Relaxed structures: Al0.9375Ga0.0625As/Ge on GaAs(110)

Each layer is strained to the substrate's lattice, and an alloy is one quasirandom cell.

A superlattice of the two layers (Al30As32Ga2Ge64), relaxed in r2SCAN:
128
Lattice="7.9917 0 0 0 11.302 0 0 0 32.0376" pbc="T T T"
As 1.998 4.181 1.032
As 5.994 4.181 1.031
Al 0 5.609 1.01
Al 3.996 5.609 1.01
As 1.998 9.833 1.031
As 5.994 9.833 1.032
Al 0 11.26 1.01
Al 3.996 11.26 1.01
As 0 1.326 3.043
As 3.996 1.326 3.043
Al 1.998 2.735 3.021
Al 5.994 2.735 3.02
As 0 6.978 3.042
As 3.996 6.978 3.042
Al 1.998 8.386 3.02
Al 5.994 8.386 3.022
As 1.998 4.16 5.018
As 5.994 4.158 5.017
Al 3.997 5.572 5.037
Al 7.99 5.572 5.037
As 1.998 9.809 5.017
As 5.994 9.811 5.017
Al 0 11.221 5.039
Al 3.995 11.221 5.039
As 0 1.334 7.035
As 3.996 1.334 7.035
Al 1.998 2.748 7.021
Al 5.994 2.748 7.02
As 0.004 6.983 7.036
As 3.992 6.983 7.036
Al 1.998 8.402 7.021
Ga 5.994 8.4 7.025
As 1.998 4.161 9.018
As 5.994 4.159 9.019
Al 3.997 5.574 9.035
Al 7.99 5.574 9.035
As 1.998 9.811 9.02
As 5.994 9.813 9.026
Al 0.001 11.224 9.032
Al 3.995 11.224 9.032
As 0 1.333 11.036
As 3.996 1.333 11.036
Al 1.998 2.747 11.016
Al 5.994 2.745 11.016
As 0 6.984 11.038
As 3.996 6.984 11.038
Al 1.998 8.396 11.016
Al 5.994 8.394 11.021
As 1.998 4.157 13.011
As 5.994 4.152 13.01
Al 3.999 5.563 13.035
Al 7.989 5.563 13.035
As 1.998 9.804 13.01
As 5.994 9.804 13.014
Al 3.997 11.209 13.032
Al 7.99 11.209 13.032
As 0 1.357 15.017
As 3.995 1.357 15.017
Al 1.998 2.785 15.039
Al 5.994 2.784 15.041
As 4 7.012 15.02
As 7.987 7.012 15.02
Al 1.998 8.434 15.04
Ga 5.994 8.456 15.069
Ge 1.998 4.265 17.004
Ge 5.994 4.264 17.006
Ge 1.998 9.91 17.006
Ge 5.994 9.919 17.016
Ge 0.004 0.022 17.087
Ge 3.991 0.022 17.087
Ge 3.997 5.674 17.087
Ge 7.991 5.674 17.087
Ge 3.997 1.511 19.035
Ge 7.99 1.511 19.035
Ge 1.998 2.925 19.046
Ge 5.994 2.926 19.048
Ge 0.002 7.16 19.035
Ge 3.994 7.16 19.035
Ge 1.998 8.577 19.05
Ge 5.994 8.569 19.051
Ge 0 0.086 21.032
Ge 3.996 0.086 21.032
Ge 0.001 5.736 21.032
Ge 3.995 5.736 21.032
Ge 1.998 4.321 21.05
Ge 5.994 4.323 21.052
Ge 1.998 9.974 21.052
Ge 5.994 9.974 21.05
Ge 0 1.497 23.034
Ge 3.996 1.497 23.034
Ge 1.998 2.91 23.049
Ge 5.994 2.911 23.049
Ge 0 7.147 23.033
Ge 3.995 7.147 23.033
Ge 1.998 8.562 23.049
Ge 5.994 8.561 23.048
Ge 0 0.085 25.034
Ge 3.996 0.085 25.034
Ge 1.998 4.323 25.049
Ge 5.994 4.323 25.049
Ge 0 5.737 25.034
Ge 3.996 5.737 25.034
Ge 1.998 9.973 25.049
Ge 5.994 9.973 25.048
Ge 0 1.498 27.032
Ge 3.996 1.498 27.032
Ge 0 7.149 27.032
Ge 3.996 7.149 27.032
Ge 1.998 2.912 27.051
Ge 5.994 2.912 27.051
Ge 1.998 8.563 27.052
Ge 5.994 8.563 27.051
Ge 0 0.101 29.036
Ge 3.996 0.101 29.035
Ge 1.998 4.338 29.048
Ge 5.994 4.338 29.048
Ge 0 5.752 29.035
Ge 3.996 5.752 29.035
Ge 1.998 9.989 29.048
Ge 5.994 9.989 29.048
Ge 1.998 2.847 30.994
Ge 5.994 2.847 30.993
Ge 1.998 8.498 30.994
Ge 5.994 8.498 30.994
Ge 0 1.437 31.08
Ge 3.996 1.437 31.08
Ge 0 7.088 31.08
Ge 3.996 7.088 31.08
